Relaxed structures from a DFT study of AlF2 adsorbed on Al-terminated RuAl(100)

They can include metastable forms and reference structures, such as a clean host or a free molecule. Learned potentials proposed many of the starting structures, and made any amorphous part.

A slab (Al49F2Ru36), relaxed in rev-vdW-DF2 with the first 48 atoms held:
87
Lattice="10.7907 0 0 -4.1503 9.9606 0 0 0 25" pbc="T T F"
Al 0 0 6
Al 4.15 0.83 6
Al 8.3 1.66 6
Al 1.66 2.49 6
Al 5.81 3.32 6
Al -0.83 4.15 6
Al 3.32 4.98 6
Al 7.471 5.81 6
Al 0.83 6.64 6
Al 4.98 7.471 6
Al -1.66 8.3 6
Al 2.49 9.131 6
Ru 2.075 0.415 7.496
Ru 6.225 1.245 7.496
Ru -0.415 2.075 7.496
Ru 3.735 2.905 7.496
Ru 7.886 3.735 7.496
Ru 1.245 4.565 7.496
Ru 5.395 5.395 7.496
Ru -1.245 6.225 7.496
Ru 2.905 7.056 7.496
Ru 7.055 7.886 7.496
Ru 0.415 8.716 7.496
Ru 4.565 9.546 7.496
Al 0 0 8.993
Al 4.15 0.83 8.993
Al 8.3 1.66 8.993
Al 1.66 2.49 8.993
Al 5.81 3.32 8.993
Al -0.83 4.15 8.993
Al 3.32 4.98 8.993
Al 7.471 5.81 8.993
Al 0.83 6.64 8.993
Al 4.98 7.471 8.993
Al -1.66 8.3 8.993
Al 2.49 9.131 8.993
Ru 2.075 0.415 10.489
Ru 6.225 1.245 10.489
Ru -0.415 2.075 10.489
Ru 3.735 2.905 10.489
Ru 7.886 3.735 10.489
Ru 1.245 4.565 10.489
Ru 5.395 5.395 10.489
Ru -1.245 6.225 10.489
Ru 2.905 7.056 10.489
Ru 7.055 7.886 10.489
Ru 0.415 8.716 10.489
Ru 4.565 9.546 10.489
Al 4.152 0.839 11.971
Al 8.3 1.663 11.975
Al 1.665 2.494 11.97
Al 5.811 3.324 11.989
Al -0.833 4.15 11.975
Al 3.334 4.979 11.977
Al 7.466 5.809 11.989
Al 0.818 6.636 11.964
Al 4.987 7.458 11.977
Al -1.668 8.296 11.971
Al 2.49 9.144 11.964
Al 6.639 9.955 11.97
Ru 2.073 0.417 13.519
Ru 6.224 1.25 13.546
Ru -0.405 2.068 13.53
Ru 3.745 2.92 13.538
Ru 7.876 3.741 13.537
Ru 1.25 4.568 13.529
Ru -1.25 6.225 13.546
Ru 2.897 7.061 13.482
Ru 7.045 7.871 13.538
Ru 0.411 8.718 13.515
Ru 4.565 9.541 13.529
Ru 5.414 5.383 13.57
Al 4.144 0.835 14.787
Al 8.305 1.672 14.787
Al 1.677 2.495 14.796
Al -0.839 4.142 14.787
Al 3.312 5.015 14.83
Al 0.838 6.648 14.788
Al 4.945 7.465 14.829
Al -1.667 8.304 14.787
Al 2.486 9.12 14.788
Al 6.643 9.943 14.796
Al 5.821 3.286 14.915
Al 7.505 5.814 14.915
F 5.746 3.596 16.743
F 7.189 5.764 16.744
Al 5.33 5.436 16.924

A slab (Al49F2Ru36), relaxed in rev-vdW-DF2 with the first 48 atoms held:
87
Lattice="10.7907 0 0 -4.1503 9.9606 0 0 0 25" pbc="T T F"
Al 0 0 6
Al 4.15 0.83 6
Al 8.3 1.66 6
Al 1.66 2.49 6
Al 5.81 3.32 6
Al -0.83 4.15 6
Al 3.32 4.98 6
Al 7.471 5.81 6
Al 0.83 6.64 6
Al 4.98 7.471 6
Al -1.66 8.3 6
Al 2.49 9.131 6
Ru 2.075 0.415 7.496
Ru 6.225 1.245 7.496
Ru -0.415 2.075 7.496
Ru 3.735 2.905 7.496
Ru 7.886 3.735 7.496
Ru 1.245 4.565 7.496
Ru 5.395 5.395 7.496
Ru -1.245 6.225 7.496
Ru 2.905 7.056 7.496
Ru 7.055 7.886 7.496
Ru 0.415 8.716 7.496
Ru 4.565 9.546 7.496
Al 0 0 8.993
Al 4.15 0.83 8.993
Al 8.3 1.66 8.993
Al 1.66 2.49 8.993
Al 5.81 3.32 8.993
Al -0.83 4.15 8.993
Al 3.32 4.98 8.993
Al 7.471 5.81 8.993
Al 0.83 6.64 8.993
Al 4.98 7.471 8.993
Al -1.66 8.3 8.993
Al 2.49 9.131 8.993
Ru 2.075 0.415 10.489
Ru 6.225 1.245 10.489
Ru -0.415 2.075 10.489
Ru 3.735 2.905 10.489
Ru 7.886 3.735 10.489
Ru 1.245 4.565 10.489
Ru 5.395 5.395 10.489
Ru -1.245 6.225 10.489
Ru 2.905 7.056 10.489
Ru 7.055 7.886 10.489
Ru 0.415 8.716 10.489
Ru 4.565 9.546 10.489
Al 0.002 0.002 11.989
Al 4.137 0.819 11.977
Al 8.305 1.657 11.975
Al 1.655 2.474 11.977
Al 5.82 3.318 11.959
Al -0.83 4.15 11.974
Al 3.315 4.989 11.959
Al 7.476 5.819 11.972
Al 0.826 6.644 11.975
Al 4.986 7.479 11.972
Al -1.659 8.303 11.989
Al 2.49 9.13 11.974
Ru 6.218 1.247 13.526
Ru -0.403 2.069 13.54
Ru 3.738 2.909 13.476
Ru 7.881 3.738 13.529
Ru 1.25 4.56 13.526
Ru 5.394 5.393 13.506
Ru -1.244 6.229 13.548
Ru 2.909 7.053 13.529
Ru 7.064 7.899 13.54
Ru 0.404 8.724 13.54
Ru 4.568 9.548 13.549
Ru 2.06 0.393 13.57
Al 4.143 0.866 14.828
Al 8.302 1.667 14.79
Al 1.696 2.498 14.826
Al 5.791 3.322 14.787
Al -0.827 4.142 14.794
Al 3.329 4.964 14.787
Al 7.459 5.823 14.786
Al 0.836 6.644 14.79
Al 4.996 7.464 14.787
Al 2.481 9.13 14.794
Al -1.654 8.264 14.916
Al 6.604 9.953 14.916
F 0.276 0.067 16.745
F -1.705 8.578 16.745
Al 2.118 0.475 16.913

A slab (Al49F2Ru36), relaxed in rev-vdW-DF2 with the first 48 atoms held:
87
Lattice="10.7907 0 0 -4.1503 9.9606 0 0 0 25" pbc="T T F"
Al 0 0 6
Al 4.15 0.83 6
Al 8.3 1.66 6
Al 1.66 2.49 6
Al 5.81 3.32 6
Al -0.83 4.15 6
Al 3.32 4.98 6
Al 7.471 5.81 6
Al 0.83 6.64 6
Al 4.98 7.471 6
Al -1.66 8.3 6
Al 2.49 9.131 6
Ru 2.075 0.415 7.496
Ru 6.225 1.245 7.496
Ru -0.415 2.075 7.496
Ru 3.735 2.905 7.496
Ru 7.886 3.735 7.496
Ru 1.245 4.565 7.496
Ru 5.395 5.395 7.496
Ru -1.245 6.225 7.496
Ru 2.905 7.056 7.496
Ru 7.055 7.886 7.496
Ru 0.415 8.716 7.496
Ru 4.565 9.546 7.496
Al 0 0 8.993
Al 4.15 0.83 8.993
Al 8.3 1.66 8.993
Al 1.66 2.49 8.993
Al 5.81 3.32 8.993
Al -0.83 4.15 8.993
Al 3.32 4.98 8.993
Al 7.471 5.81 8.993
Al 0.83 6.64 8.993
Al 4.98 7.471 8.993
Al -1.66 8.3 8.993
Al 2.49 9.131 8.993
Ru 2.075 0.415 10.489
Ru 6.225 1.245 10.489
Ru -0.415 2.075 10.489
Ru 3.735 2.905 10.489
Ru 7.886 3.735 10.489
Ru 1.245 4.565 10.489
Ru 5.395 5.395 10.489
Ru -1.245 6.225 10.489
Ru 2.905 7.056 10.489
Ru 7.055 7.886 10.489
Ru 0.415 8.716 10.489
Ru 4.565 9.546 10.489
Al 1.645 2.487 11.947
Al 0.001 0.005 11.952
Al 4.151 0.829 11.953
Al 8.292 1.683 11.984
Al 5.834 3.325 11.992
Al -0.854 4.153 11.993
Al 3.341 4.988 11.952
Al 7.479 5.791 12.004
Al 0.822 6.641 11.958
Al 4.985 7.456 11.954
Al -1.663 8.298 11.959
Al 2.488 9.128 11.953
Ru 2.071 0.426 13.515
Ru 6.23 1.252 13.517
Ru -0.438 2.086 13.51
Ru 3.706 2.901 13.491
Ru 1.277 4.573 13.493
Ru 5.432 5.388 13.531
Ru -1.265 6.218 13.539
Ru 2.904 7.052 13.523
Ru 7.051 7.907 13.522
Ru 0.416 8.718 13.501
Ru 4.566 9.524 13.488
Ru 7.886 3.739 14.105
Al 0.004 0.014 14.775
Al 4.149 0.82 14.772
Al 8.33 1.478 14.84
Al 1.64 2.482 14.776
Al 5.623 3.274 14.844
Al -0.639 4.191 14.846
Al 3.349 4.992 14.774
Al 0.819 6.651 14.772
Al 4.966 7.462 14.772
Al -1.645 8.32 14.77
Al 2.479 9.127 14.774
Al 7.433 6.036 14.96
Al 7.856 3.901 16.491
F 7.507 5.642 16.849
F 8.011 3.126 17.961
